Relaxed structures: Fm-3m CaS(100) on R-3m Ba2NF(10-14)

2 cells of CaS(100) on 1 of Ba2NF(10-14), with [011] along [1-210]; the film is strained by −0.3% and −1.1% in the plane and +0.5% along its normal. The learned potential PET-MAD placed the film on the substrate, for up to three pairs of terminations. DFT then relaxed up to 6 Å on each side of the interface, with the rest of the substrate held and the rest of the film rigid, and the same atoms of each slab alone.

The interface (16 Ba, 14 Ca, 8 F, 8 N and 14 S atoms), relaxed in r2SCAN+rVV10:
60
Lattice="3.9768 0 0 0 8.0153 0 0 0 53.76" pbc="T T F"
Ba 0.005 0.511 6.878
Ba 3.97 4.147 7.105
F 2.002 6.34 7.066
N 1.993 2.205 7.226
F 0.005 0.23 9.673
Ba 1.984 2.364 9.768
N 0 4.272 9.789
Ba 1.987 6.12 9.892
Ba 0 4.276 12.592
F 1.988 2.158 12.672
N 1.988 6.165 12.672
Ba 0 0.039 12.752
Ba 1.988 6.249 15.414
N 0 0.123 15.495
F 0 4.131 15.495
Ba 1.988 2.012 15.575
Ba 0 0.207 18.237
N 1.988 2.096 18.317
F 1.988 6.104 18.317
Ba 0 3.985 18.398
F 0 0.061 21.14
Ba 1.988 2.18 21.06
N 0 4.069 21.14
Ba 1.988 5.958 21.221
Ba 0 4.115 23.839
N 1.993 5.963 23.892
F 1.992 1.963 23.974
Ba 3.976 7.843 24.082
Ba 1.983 1.796 26.807
Ba 1.988 6.05 26.783
N 3.973 7.998 26.831
F 3.973 3.941 27.309
Ca 3.973 7.942 29.593
S 1.984 1.949 29.798
Ca 3.973 3.938 29.769
S 1.984 5.922 29.813
Ca 1.984 1.91 32.615
S 3.972 3.926 32.602
Ca 1.984 5.944 32.617
S 3.972 7.937 32.566
S 1.984 1.918 35.443
Ca 3.972 3.922 35.443
S 1.984 5.926 35.443
Ca 3.972 7.93 35.443
Ca 1.984 1.918 38.299
S 3.972 3.922 38.299
Ca 1.984 5.926 38.299
S 3.972 7.93 38.299
S 1.984 1.918 41.155
Ca 3.972 3.922 41.155
S 1.984 5.926 41.155
Ca 3.972 7.93 41.155
Ca 1.985 1.917 44.018
S 3.973 3.921 43.983
Ca 1.985 5.925 44.018
S 3.973 7.929 43.983
Ca 3.975 3.919 46.783
Ca 3.975 7.927 46.783
S 1.987 1.916 46.865
S 1.987 5.924 46.865

The strained slab of Fm-3m CaS(100) alone (14 Ca and 14 S atoms), relaxed in r2SCAN+rVV10:
28
Lattice="3.9768 0 0 0 8.0153 0 0 0 30.24" pbc="T T F"
S 1.983 1.887 6.551
Ca 3.971 3.891 6.645
S 1.983 5.895 6.551
Ca 3.971 7.899 6.645
Ca 1.982 1.888 9.408
S 3.971 3.892 9.43
Ca 1.982 5.896 9.408
S 3.971 7.9 9.43
S 1.982 1.89 12.264
Ca 3.97 3.894 12.264
S 1.982 5.897 12.264
Ca 3.97 7.901 12.264
Ca 1.982 1.89 15.12
S 3.97 3.894 15.12
Ca 1.982 5.897 15.12
S 3.97 7.901 15.12
S 1.982 1.89 17.976
Ca 3.97 3.894 17.976
S 1.982 5.897 17.976
Ca 3.97 7.901 17.976
Ca 1.984 1.889 20.839
S 3.971 3.893 20.804
Ca 1.984 5.896 20.839
S 3.971 7.901 20.804
Ca 3.974 3.891 23.605
Ca 3.974 7.898 23.605
S 1.985 1.888 23.686
S 1.985 5.895 23.686
